Relaxed surfaces of LiCa6Nb16O32 (P2)

Miller indices refer to the conventional cell with roughly a = 23.0 Å, b = 5.9 Å, c = 5.1 Å, beta = 89.8°. A slab's termination, or an adsorbate's site, needn't be the most stable one. Unless it was free, the lattice is the bulk crystal's, which may come from another functional.

A (12-1) slab (30 Ca, 5 Li, 80 Nb and 160 O atoms), relaxed in r2SCAN with the first 122 atoms held:
275
Lattice="11.7779 0 0 -4.5302 23.119 0 0 0 29.1306" pbc="T T F"
O -1.923 15.865 11.845
O 3.967 15.946 11.814
O 6.944 15.885 11.867
O 1.046 15.973 11.895
O 2.363 21.917 12.049
O -1.967 13.413 12.11
O 6.968 13.424 12.106
O -3.503 21.853 12.076
O -0.539 21.925 12.122
O 5.345 21.855 12.099
O 3.985 13.443 12.188
O 1.049 13.488 12.155
Ca 5.674 6.42 12.337
O 2.362 19.269 12.35
Ca 2.387 0.468 12.411
O -3.5 19.334 12.363
O -0.541 19.277 12.422
O 5.344 19.336 12.382
Nb 1.049 9.429 12.566
Nb 3.962 9.396 12.588
Nb 6.909 9.423 12.624
Nb 9.908 9.41 12.597
Nb -0.465 14.693 12.845
Nb 2.511 14.725 12.824
Nb 5.488 14.705 12.847
Nb 8.38 14.718 12.879
Ca 5.676 0.535 13.007
O 4.072 4.845 12.995
O 9.965 4.786 13.036
O 7.033 4.788 13.055
O 1.17 4.853 13.067
Ca -2.14 17.705 13.077
O 8.4 10.701 13.234
O 4.071 2.197 13.296
O 7.034 2.269 13.342
O 9.965 2.266 13.318
O -0.423 10.642 13.329
O 2.55 10.69 13.331
O 5.402 10.698 13.321
O 1.169 2.205 13.369
O -0.403 8.16 13.619
O 2.481 8.17 13.555
O 5.449 8.242 13.599
O 8.389 8.254 13.556
Ca 1.145 17.769 13.671
Nb -3.523 20.785 13.912
Nb -0.565 20.787 13.936
Nb 2.394 20.784 13.916
Nb 5.335 20.784 13.91
Nb -0.329 3.621 14.01
Nb 2.629 3.624 14.034
Nb 5.549 3.625 14.036
Nb 8.489 3.624 14.03
Li 3.976 12.205 13.984
Ca 9.735 6.636 14.275
O -0.459 16.233 14.342
O 2.518 16.172 14.396
O 5.429 16.152 14.373
O 8.398 16.259 14.424
O 2.542 13.711 14.634
O 5.385 13.699 14.638
O 0.918 22.142 14.627
O 3.849 22.139 14.604
O -2.064 22.203 14.577
O -0.441 13.73 14.717
O 8.4 13.774 14.683
O 6.812 22.212 14.65
Ca 9.738 0.754 14.939
Ca 1.247 6.707 14.866
O -2.065 19.556 14.878
O 0.918 19.623 14.911
O 3.851 19.62 14.891
O 6.81 19.564 14.95
Nb -0.464 9.682 15.116
Nb 5.481 9.697 15.125
Nb 8.4 9.715 15.095
Nb 2.482 9.71 15.152
Nb -1.916 15.012 15.352
Nb 1.061 14.991 15.376
Nb 3.954 15.005 15.407
Nb 6.887 14.979 15.373
Ca 1.249 0.822 15.535
O -0.354 5.131 15.523
O 2.606 5.074 15.583
O 5.539 5.072 15.564
O 8.522 5.139 15.596
Ca 5.211 17.992 15.605
O -0.355 2.483 15.824
O 5.539 2.553 15.846
O 0.976 10.985 15.849
O 3.973 10.987 15.762
O 8.521 2.492 15.897
O 2.608 2.556 15.87
O 6.928 10.928 15.857
O -1.877 10.977 15.859
O 6.949 8.447 16.147
O 1.023 8.529 16.127
O 3.963 8.541 16.084
O 9.832 8.457 16.084
Ca -3.282 18.055 16.199
Nb -2.033 21.07 16.444
Nb 0.908 21.07 16.438
Nb 3.829 21.071 16.44
Nb 7.022 3.908 16.539
Li -0.451 12.492 16.512
Nb 6.786 21.074 16.464
Nb 1.122 3.912 16.564
Nb 4.063 3.91 16.558
Nb 9.98 3.91 16.562
Ca 5.309 6.923 16.803
O 1.002 16.439 16.901
O -1.909 16.458 16.924
O 6.893 16.519 16.87
O 3.971 16.546 16.952
O -0.578 22.426 17.132
O 5.288 22.49 17.105
O -1.884 13.998 17.162
O 0.959 13.986 17.166
O 6.911 14.016 17.245
O 3.974 14.061 17.211
O -3.508 22.428 17.156
O 2.386 22.498 17.178
O 5.472 9.232 6.401
Nb 3.997 8.809 7.623
Nb 6.945 8.831 7.595
Nb 1.044 8.674 7.657
Nb 9.925 8.715 7.658
O -0.375 10.026 8.132
O 8.385 10.03 8.097
O 2.546 10.073 8.115
O 8.446 7.484 8.536
O 2.545 7.599 8.484
O 5.523 7.608 8.471
O -0.437 7.542 8.562
Nb -3.508 20.278 8.974
Nb -0.516 20.287 8.967
Nb 2.445 20.272 8.963
Nb 5.33 20.268 8.972
Li 1.317 11.575 9.19
Ca 6.886 5.987 9.47
O 8.566 14.99 9.545
O 2.46 15.501 9.467
O 5.504 15.555 9.532
O 0.974 21.641 9.543
O 2.513 13.015 9.643
O -2.01 21.551 9.555
O 6.796 21.622 9.579
O 3.905 21.736 9.579
O -0.272 12.67 9.658
O 5.407 13.056 9.671
O -0.544 15.076 9.726
Ca -1.941 16.72 9.772
O -2.007 19.036 9.771
O 0.933 19.038 9.776
O 6.824 19.041 9.805
Ca 10.199 6.077 9.924
O 8.283 12.62 9.871
O 3.898 18.965 9.855
Ca 6.886 0.306 10.103
Nb -0.417 9.12 10.091
Nb 2.555 9.052 10.069
Nb 5.467 9.074 10.093
Nb 8.404 9.087 10.091
Nb -1.887 13.486 10.127
Nb 6.776 14.182 10.209
Nb 1.191 14.199 10.253
Nb 3.991 14.344 10.305
Ca 10.209 0.297 10.523
O 8.502 4.559 10.495
Ca 2.33 17.358 10.611
O -0.336 4.485 10.659
O 2.617 4.471 10.65
O 5.634 4.579 10.657
O 4.022 10.321 10.741
O 1.099 10.391 10.689
O 8.505 1.895 10.795
O -1.923 10.412 10.755
O 6.917 10.368 10.767
O -0.335 2 10.946
O 2.62 2.022 10.931
Ca 5.625 17.387 10.92
O 5.633 1.916 10.969
O 6.926 7.828 11.02
O 1.034 7.947 11.042
O 4.027 7.83 11.087
O 9.889 7.95 11.074
Nb -2.015 20.502 11.38
Nb 0.9 20.507 11.396
Nb 3.87 20.502 11.417
Nb 6.825 20.496 11.418
Nb 1.147 3.327 11.482
Nb 4.074 3.329 11.465
Nb 7.061 3.335 11.517
Nb 9.989 3.328 11.508
Li 7.976 11.807 11.664
Ca 2.384 6.321 11.756
Ca 5.341 1.009 17.425
Ca 8.604 7.052 17.412
O -0.583 19.936 17.436
O 5.293 19.856 17.399
O -3.499 19.93 17.455
O 2.364 19.875 17.483
Nb 3.967 9.973 17.649
Nb 6.883 9.933 17.69
Nb 1.106 10.154 17.737
Nb 9.745 10.205 17.772
Nb -0.46 15.273 17.849
Nb 2.461 15.266 17.883
Nb 5.441 15.311 17.876
Nb 8.408 15.27 17.893
O 6.987 5.408 18.045
O -0.445 11.388 18.04
Ca 8.621 1.098 18.113
O 1.119 5.356 18.087
O 4.084 5.415 18.13
O 9.963 5.372 18.093
O 5.467 11.141 18.317
O 8.291 11.323 18.291
O 4.092 2.79 18.429
O 6.992 2.794 18.354
O 1.111 2.861 18.392
O 9.963 2.868 18.401
O 5.372 8.608 18.426
O 2.517 11.17 18.402
Ca 0.681 18.358 18.427
O 8.413 8.879 18.54
O -0.458 9.007 18.499
Li 6.723 12.581 18.484
O 2.502 8.663 18.613
Ca 4.023 18.368 18.669
Nb -3.526 21.447 18.958
Nb -0.594 21.41 18.975
Nb 2.369 21.38 19.014
Nb 5.314 21.36 19.001
Nb -0.372 4.218 19.058
Nb 2.589 4.203 19.059
Nb 5.557 4.203 19.077
Nb 8.469 4.219 19.085
Ca 0.692 7.31 19.147
O 8.398 16.695 19.478
O 2.463 16.783 19.48
O 6.769 22.731 19.544
O 0.84 22.837 19.475
O -0.461 16.65 19.555
O 5.448 16.778 19.556
O 3.855 22.656 19.573
Ca 4.076 7.351 19.693
O 5.457 14.222 19.712
O -2.056 22.892 19.656
O 2.453 14.225 19.81
O 8.406 14.203 19.837
O 0.845 20.228 19.78
O 3.847 20.193 19.811
O 6.829 20.215 19.821
O -2.083 20.294 19.877
Ca 0.753 1.321 20.001
Nb 4.002 15.509 20.335
Nb 6.851 15.523 20.347
Ca -3.483 18.732 20.317
Ca 4.113 1.318 20.358
Nb -1.906 15.384 20.357
Nb 1.041 15.417 20.366
O -0.327 5.715 20.593
O 5.477 5.698 20.649
O 8.458 5.663 20.636
O 2.566 5.78 20.592
O 2.552 3.023 20.924
O -0.344 3.152 20.931
O 8.472 3.201 20.947
O 5.488 3.124 20.958
Nb 1.126 4.515 21.485
Nb 4.013 4.491 21.504
Nb 6.999 4.506 21.48
Nb 9.94 4.528 21.469
O -0.43 14.904 21.537

A (10-2) slab (30 Ca, 5 Li, 80 Nb and 160 O atoms), relaxed in r2SCAN with the first 93 atoms held:
275
Lattice="5.8696 0 0 0 46.2536 0 0 0 27.6984" pbc="T T F"
Nb 2.231 14.4 11.826
Nb 0.729 37.551 11.841
Ca 1.075 6.178 11.898
Nb 5.131 14.394 11.88
Ca 4.79 29.302 11.901
Nb 3.701 37.543 11.885
Nb 3.663 20.396 12.135
Nb 2.203 43.522 12.135
Nb 0.746 20.399 12.157
Nb 5.121 43.526 12.157
O 5.173 10.339 12.328
O 0.791 33.511 12.301
O 3.624 33.53 12.285
O 2.205 10.402 12.375
O 0.704 15.842 12.54
O 2.228 38.902 12.543
Ca 1.078 0.295 12.581
O 2.228 7.942 12.62
O 5.191 7.856 12.603
O 3.657 15.76 12.561
Ca 4.789 23.422 12.581
O 0.704 31.002 12.623
O 3.657 31.084 12.601
O 5.191 38.988 12.56
O 2.205 36.442 12.788
O 5.173 36.505 12.835
O 0.791 13.333 12.861
O 3.624 13.313 12.877
Nb 2.203 3.321 13.028
Nb 5.121 3.318 13.006
Nb 0.746 26.444 13.006
Nb 3.663 26.447 13.028
Nb 0.729 9.292 13.322
Nb 3.701 9.3 13.277
Ca 4.79 17.542 13.262
Nb 2.231 32.444 13.337
Nb 5.131 32.45 13.283
Ca 1.075 40.666 13.265
O 0.69 4.738 13.702
O 3.656 4.676 13.722
O 0.69 21.921 13.688
O 3.653 21.854 13.685
O 2.211 27.803 13.722
O 5.176 27.864 13.701
O 2.213 44.98 13.685
O 5.177 45.048 13.688
Li 2.212 12.006 13.849
O 0.69 2.091 14.011
O 3.653 2.158 14.014
O 0.69 19.274 13.997
O 3.656 19.335 13.976
O 5.177 25.217 14.011
O 2.213 25.285 14.014
O 5.176 42.401 13.997
O 2.211 42.462 13.977
Ca 4.79 6.47 14.437
Nb 0.729 14.72 14.376
Nb 3.701 14.711 14.421
Ca 1.075 29.6 14.433
Nb 2.231 37.821 14.361
Nb 5.131 37.816 14.416
Nb 2.203 20.691 14.671
Nb 5.121 20.694 14.692
Nb 0.746 43.821 14.693
Nb 3.663 43.818 14.67
O 0.791 10.679 14.837
O 3.624 10.699 14.821
O 2.205 33.824 14.911
O 5.173 33.761 14.863
Ca 4.789 0.59 15.117
O 3.657 8.252 15.137
O 2.228 16.07 15.078
O 5.191 16.156 15.095
Ca 1.078 23.717 15.117
O 5.191 31.278 15.139
O 3.657 39.182 15.097
O 0.704 39.264 15.076
O 0.704 8.17 15.159
O 2.228 31.364 15.156
O 2.205 13.61 15.323
O 5.173 13.673 15.371
O 3.624 36.735 15.413
O 0.791 36.754 15.397
Nb 0.746 3.612 15.541
Nb 5.121 26.739 15.542
Nb 3.663 3.616 15.564
Nb 2.203 26.743 15.564
Nb 5.131 9.618 15.818
Ca 1.075 17.834 15.801
Nb 3.701 32.722 15.813
Ca 4.79 40.964 15.797
Nb 2.231 9.612 15.873
Nb 0.729 32.714 15.858
O 2.174 9.439 7.187
O 3.709 32.493 7.156
O 5.146 7.592 7.588
O 0.783 30.692 7.6
Ca 1.027 45.811 7.698
Nb 5.071 2.662 8.02
O 2.232 13.893 8.004
O 5.115 14.491 7.981
Nb 0.753 25.86 8.03
O 3.671 37.13 7.99
O 0.745 37.736 7.967
Nb 2.168 2.708 8.066
Nb 3.701 25.861 8.086
Nb 0.771 8.738 8.317
Nb 3.648 8.767 8.28
Nb 5.135 31.838 8.29
Nb 2.241 31.895 8.299
Ca 0.952 40.157 8.337
Ca 4.888 16.999 8.354
O 0.652 4.065 8.589
O 3.654 4.079 8.618
O 2.212 27.227 8.612
O 5.188 27.242 8.607
O 0.72 21.094 8.738
O 2.239 44.363 8.71
O 5.261 44.448 8.698
O 3.653 21.086 8.779
O 2.205 24.68 8.926
O 5.195 24.666 8.926
O 0.65 1.393 8.993
O 3.597 1.511 8.957
O 0.6 18.538 9.037
O 2.216 41.841 9.003
O 5.247 41.772 9.017
Ca 5.016 5.861 9.117
O 3.649 18.611 9.08
Ca 0.886 29.005 9.169
Nb 0.762 14.141 9.288
Nb 3.675 14.069 9.319
Nb 2.218 37.326 9.304
Nb 5.119 37.287 9.304
Nb 2.215 20.002 9.562
Nb 5.097 20.023 9.605
Nb 0.772 43.198 9.64
Nb 3.682 43.189 9.564
O 3.678 10.08 9.743
O 5.146 33.167 9.729
O 0.76 10.103 9.804
Ca 0.909 23.003 9.831
O 2.207 33.241 9.765
O 0.722 7.541 10.036
O 3.693 7.603 9.985
O 2.255 15.471 9.952
O 2.204 30.746 9.995
O 5.175 30.66 10.023
O 3.656 38.661 9.992
O 5.208 15.584 10.134
O 0.661 38.794 10.132
Ca 4.755 46.239 10.086
O 5.199 13.017 10.233
O 0.759 36.217 10.186
O 2.157 12.965 10.342
O 3.637 36.158 10.334
Nb 0.727 2.993 10.476
Nb 3.653 3.037 10.51
Nb 2.2 26.152 10.502
Nb 5.129 26.151 10.484
Nb 2.237 8.974 10.783
Nb 5.132 8.972 10.785
Ca 1.148 17.251 10.815
Nb 0.746 32.123 10.807
Nb 3.668 32.11 10.763
Ca 4.764 40.386 10.825
O 5.175 4.43 11.141
O 2.179 21.51 11.103
O 5.174 21.588 11.149
O 0.693 27.561 11.143
O 3.657 44.642 11.122
O 2.189 4.366 11.188
Li 0.792 11.648 11.188
O 3.661 27.497 11.186
O 0.701 44.725 11.16
O 3.656 42.192 11.426
O 5.157 1.791 11.5
O 2.215 1.858 11.496
O 2.215 19.047 11.47
O 5.175 18.987 11.497
O 0.692 24.934 11.452
O 3.66 25.005 11.478
O 0.7 42.127 11.478
Li 2.356 34.858 11.554
O 5.166 5.017 16.218
O 2.207 22.127 16.225
O 5.173 22.195 16.248
O 0.691 28.132 16.213
Li 1.876 35.407 16.158
O 3.654 45.285 16.202
O 0.711 45.353 16.197
O 2.206 4.952 16.267
O 3.663 28.085 16.257
O 5.163 2.418 16.542
Li 0.805 12.377 16.506
O 2.206 19.635 16.508
O 0.688 25.534 16.531
O 3.68 42.776 16.513
O 2.206 2.5 16.581
O 5.176 19.567 16.555
O 3.687 25.615 16.573
O 0.696 42.713 16.558
Ca 1.136 6.769 16.888
Nb 2.235 15.03 16.912
Nb 5.13 15.031 16.911
Nb 0.741 38.163 16.898
Nb 3.659 38.154 16.93
Ca 4.772 29.903 16.973
Nb 0.739 20.977 17.215
Nb 3.668 20.97 17.198
Nb 2.217 44.109 17.188
Nb 5.142 44.151 17.222
O 2.154 11.029 17.376
O 0.771 34.149 17.377
O 5.198 10.974 17.488
Ca 1.105 0.9 17.616
O 5.212 8.395 17.553
O 2.26 8.516 17.748
O 3.687 16.393 17.719
O 0.722 16.458 17.667
O 0.668 31.53 17.718
O 3.842 31.799 17.681
O 2.2 39.533 17.708
O 5.164 39.617 17.678
Ca 4.935 24.094 17.836
O 0.759 13.894 17.889
O 2.189 37.036 17.929
O 3.678 13.916 17.951
O 5.142 37.102 17.964
Nb 2.173 3.956 18.131
Nb 5.087 3.951 18.056
Nb 0.761 27.051 18.104
Nb 3.644 27.089 18.15
Nb 5.194 33.222 18.322
Nb 0.76 9.845 18.419
Nb 3.669 9.925 18.386
Ca 5.008 18.115 18.558
O 2.182 28.424 18.64
Nb 2.169 32.75 18.602
O 3.536 34.162 18.592
Ca 0.876 41.288 18.56
O 3.625 5.315 18.677
O 0.599 5.39 18.673
O 5.231 28.487 18.681
O 2.274 45.637 18.741
O 5.22 45.755 18.705
O 3.66 22.436 18.774
O 0.672 22.454 18.774
O 2.209 25.973 18.896
O 5.136 25.974 18.949
O 0.599 2.705 19.001
O 3.622 2.794 18.994
O 0.682 19.879 19.093
O 3.66 19.891 19.089
O 2.22 43.07 19.081
O 5.222 43.081 19.11
Ca 4.847 7.008 19.313
Nb 3.649 15.22 19.417
Nb 0.765 15.255 19.379
Nb 2.227 38.372 19.397
Nb 5.132 38.431 19.403
Nb 2.167 21.258 19.614
Ca 0.987 30.011 19.559
Nb 3.705 44.44 19.633
O 5.107 9.459 19.724
O 2.226 10.082 19.71
Nb 5.115 21.261 19.67
Nb 0.8 44.485 19.678
O 2.566 31.469 19.842
O 0.497 33.066 19.776
Ca 4.83 1.333 20
O 5.142 16.399 20.11
O 0.773 39.581 20.101
O 2.17 14.557 20.512
O 3.702 37.793 20.542

A (12-1) slab (30 Ca, 5 Li, 80 Nb and 160 O atoms), relaxed in r2SCAN with the first 101 atoms held:
275
Lattice="11.7779 0 0 -4.5302 23.119 0 0 0 28.4001" pbc="T T F"
Ca 6.81 6.063 11.976
O 8.394 15.66 12.043
O -0.407 15.599 12.096
O 2.504 15.579 12.074
O 5.472 15.686 12.124
O -0.383 13.138 12.335
O 2.46 13.126 12.338
O -2.007 21.569 12.328
O 0.924 21.566 12.305
O 6.789 21.63 12.278
O 5.475 13.201 12.384
O 8.412 13.157 12.417
O 3.887 21.638 12.351
Ca 6.813 0.181 12.64
Ca 10.1 6.133 12.566
O -2.007 19.05 12.611
O 0.926 19.047 12.592
O 6.788 18.982 12.579
O 3.885 18.991 12.651
Nb 2.556 9.123 12.826
Nb 5.475 9.142 12.795
Nb 8.389 9.109 12.817
Nb -0.443 9.137 12.853
Nb -1.864 14.418 13.076
Nb 1.029 14.432 13.108
Nb 3.962 14.406 13.074
Nb 6.937 14.439 13.053
Ca 10.102 0.249 13.235
O 8.499 4.558 13.224
O -0.319 4.501 13.284
O 2.614 4.499 13.265
O 5.597 4.566 13.296
Ca 2.286 17.418 13.306
O 8.498 1.91 13.525
O 2.614 1.98 13.547
O -1.949 10.412 13.55
O 1.048 10.414 13.463
O 5.596 1.918 13.598
O -0.317 1.983 13.571
O 4.003 10.355 13.558
O 6.976 10.404 13.56
O 4.024 7.874 13.848
O 6.907 7.883 13.784
O 1.038 7.968 13.784
O 9.876 7.956 13.828
Ca 5.571 17.482 13.9
Nb -2.017 20.497 14.139
Nb 0.903 20.498 14.141
Nb 6.82 20.497 14.145
Nb 4.097 3.335 14.239
Li 8.402 11.919 14.213
Nb 3.861 20.501 14.164
Nb 1.138 3.337 14.259
Nb 7.055 3.337 14.263
Nb 9.975 3.339 14.265
Ca 2.384 6.349 14.504
O -1.923 15.865 14.602
O 3.967 15.946 14.571
O 6.944 15.885 14.625
O 1.046 15.973 14.653
O -3.503 21.853 14.833
O 2.363 21.917 14.806
O -1.967 13.413 14.867
O 3.985 13.443 14.945
O 6.968 13.424 14.863
O 1.049 13.488 14.912
O -0.539 21.925 14.879
O 5.345 21.855 14.856
Ca 5.674 6.42 15.095
O -3.5 19.334 15.12
O 2.362 19.269 15.107
O 5.344 19.336 15.14
Ca 2.387 0.468 15.168
O -0.541 19.277 15.179
Nb 1.049 9.429 15.323
Nb 3.962 9.396 15.345
Nb 6.909 9.423 15.381
Nb 9.908 9.41 15.354
Nb -0.465 14.693 15.602
Nb 2.511 14.725 15.581
Nb 5.488 14.705 15.604
Nb 8.38 14.718 15.636
Ca 5.676 0.535 15.764
O 4.072 4.845 15.752
O 7.033 4.788 15.812
O 9.965 4.786 15.793
O 1.17 4.853 15.825
Ca -2.14 17.705 15.834
O 8.4 10.701 15.991
O 1.169 2.205 16.126
O 4.071 2.197 16.053
O 7.034 2.269 16.099
O 9.965 2.266 16.075
O -0.423 10.642 16.086
O 2.55 10.69 16.088
O 5.402 10.698 16.078
O 2.481 8.17 16.313
O 8.389 8.254 16.313
O -0.403 8.16 16.376
O 5.449 8.242 16.356
Ca 1.145 17.769 16.428
O 9.904 9.322 6.662
Ca 7.056 5.431 7.739
Nb 5.415 8.585 7.83
Nb -0.394 8.775 7.813
Nb 8.427 8.792 7.814
Nb 2.58 8.606 7.864
O 5.632 3.945 8.336
Ca 2.527 22.967 8.32
O -0.344 3.943 8.355
O 2.661 3.963 8.422
O 8.497 3.965 8.353
O 1.037 9.918 8.389
O 4.025 9.903 8.443
O 6.943 9.956 8.394
O 5.631 1.43 8.62
O 8.494 1.433 8.628
O 11.437 1.473 8.617
O 9.888 7.517 8.577
O 2.658 1.444 8.706
O 1.073 7.359 8.706
O 4.018 7.375 8.684
O 6.976 7.433 8.674
Nb 1.167 2.778 9.144
Nb 4.123 2.77 9.171
Nb 7.052 2.772 9.241
Nb 9.985 2.778 9.166
Nb -2.014 19.92 9.203
Nb 0.893 19.939 9.183
Nb 3.933 19.925 9.174
Nb 6.854 19.913 9.195
Li 5.708 11.319 9.436
Ca -0.572 5.803 9.451
O 6.89 15.218 9.694
O 5.349 21.285 9.722
Ca 2.806 5.772 9.814
O 1.205 14.712 9.768
O -1.851 15.268 9.762
O -0.527 21.285 9.758
O 2.419 21.29 9.798
O -3.455 21.369 9.795
O 4.152 12.407 9.902
O 6.932 12.738 9.88
O -1.947 12.767 9.895
O 3.883 14.807 9.939
Ca 2.478 16.434 9.995
O 2.413 18.726 9.987
O 5.364 18.701 10.041
O 0.933 12.345 10.108
O -3.45 18.651 10.11
O -0.532 18.723 10.061
Ca 6.729 23.076 10.143
Nb 1.046 8.846 10.312
Nb 6.976 8.835 10.286
Nb 4.003 8.874 10.329
Nb 9.885 8.862 10.329
Nb 2.535 13.222 10.356
Nb -0.58 13.895 10.438
Ca 2.816 0.002 10.459
Nb 5.613 13.929 10.483
Nb 8.415 14.056 10.534
O 1.15 4.256 10.707
O 4.106 4.202 10.76
O 7.042 4.211 10.768
O 10.021 4.277 10.779
Ca 6.773 17.057 10.861
O 1.147 1.657 10.995
O 4.107 1.723 11.039
O -0.436 10.122 11.03
O 2.506 10.149 11.014
O 5.512 10.142 10.958
O 8.437 10.086 11.006
O 7.044 1.712 11.051
O 10.02 1.66 11.075
O -0.452 7.582 11.223
O 2.539 7.669 11.24
O 5.473 7.68 11.241
Ca -1.734 17.093 11.165
O 8.441 7.567 11.28
Nb -3.48 20.213 11.644
Nb 2.41 20.209 11.605
Nb 5.326 20.206 11.635
Nb -0.292 3.059 11.733
Nb 2.619 3.057 11.738
Nb 5.554 3.055 11.739
Nb 8.532 3.054 11.721
Nb -0.531 20.21 11.655
Li 0.647 11.535 11.911
Li 3.569 12.295 16.486
Nb 8.489 3.625 16.749
Nb -3.53 20.776 16.672
Nb -0.576 20.782 16.683
Nb 2.402 20.779 16.665
Nb 5.337 20.773 16.669
Nb -0.339 3.625 16.759
Nb 2.633 3.631 16.768
Nb 5.548 3.631 16.799
O -0.462 16.237 17.117
Ca 9.682 6.74 17.237
O 2.519 16.175 17.181
O 5.445 16.17 17.215
O 8.399 16.257 17.207
O -2.064 22.177 17.328
O 2.518 13.688 17.365
O 5.421 13.666 17.403
O 8.402 13.763 17.445
O 0.914 22.124 17.351
O 3.851 22.111 17.364
O 6.807 22.176 17.408
O -0.448 13.711 17.455
Ca 1.201 6.8 17.561
O -2.066 19.562 17.627
O 0.913 19.625 17.639
O 3.849 19.63 17.648
O 6.799 19.573 17.707
Ca 9.671 0.717 17.944
Nb -0.431 9.712 17.898
Nb 8.564 9.984 17.925
Nb 2.348 10.015 18.011
Nb 5.484 10.67 18.059
Nb 3.972 14.949 18.087
Nb -1.905 15.009 18.106
Nb 1.049 14.979 18.119
Nb 6.894 14.96 18.128
Ca 1.232 0.767 18.257
O 8.494 5.113 18.341
O -0.367 5.189 18.294
O 2.598 5.141 18.362
O 5.544 5.126 18.416
Ca 5.414 7.437 18.428
O 3.848 11.539 18.36
O 7.069 11.489 18.429
O 6.8 9.101 18.462
O -1.794 11.071 18.544
O -0.363 2.471 18.609
O 5.541 2.555 18.608
O 8.484 2.555 18.648
O 9.776 8.573 18.646
O 4.092 9.14 18.591
O 0.933 11.112 18.575
O 2.611 2.558 18.683
Ca 5.075 18.037 18.651
O 1.128 8.628 18.764
Li -0.467 12.417 18.885
Ca -3.336 18.072 18.918
Nb 1.106 3.928 19.209
Nb 4.028 3.92 19.229
Nb 7.065 3.907 19.219
Nb 9.974 3.918 19.201
Nb -2.028 21.065 19.239
Nb 0.905 21.071 19.162
Nb 3.834 21.071 19.233
Nb 6.788 21.064 19.262
O 1.05 16.397 19.731
O 6.898 16.449 19.745
O 5.298 22.396 19.699
O 3.952 16.315 19.792
O -1.907 16.469 19.802
O -3.481 22.372 19.782
O -0.538 22.416 19.767
O 2.325 22.411 19.785
O -1.887 13.912 19.947
O 1.019 13.874 20.008
O 5.29 19.873 19.987
Ca 5.431 0.877 20.085
O 6.865 13.916 20.124
O -3.48 19.909 20.059
O -0.534 19.889 20.057
O 2.33 19.891 20.065
Nb 2.483 15.061 20.592
Nb 5.424 15.09 20.608
Nb -0.489 15.22 20.595
Nb 8.449 15.182 20.57
Ca 0.904 18.407 20.649
O 3.95 14.588 21.782
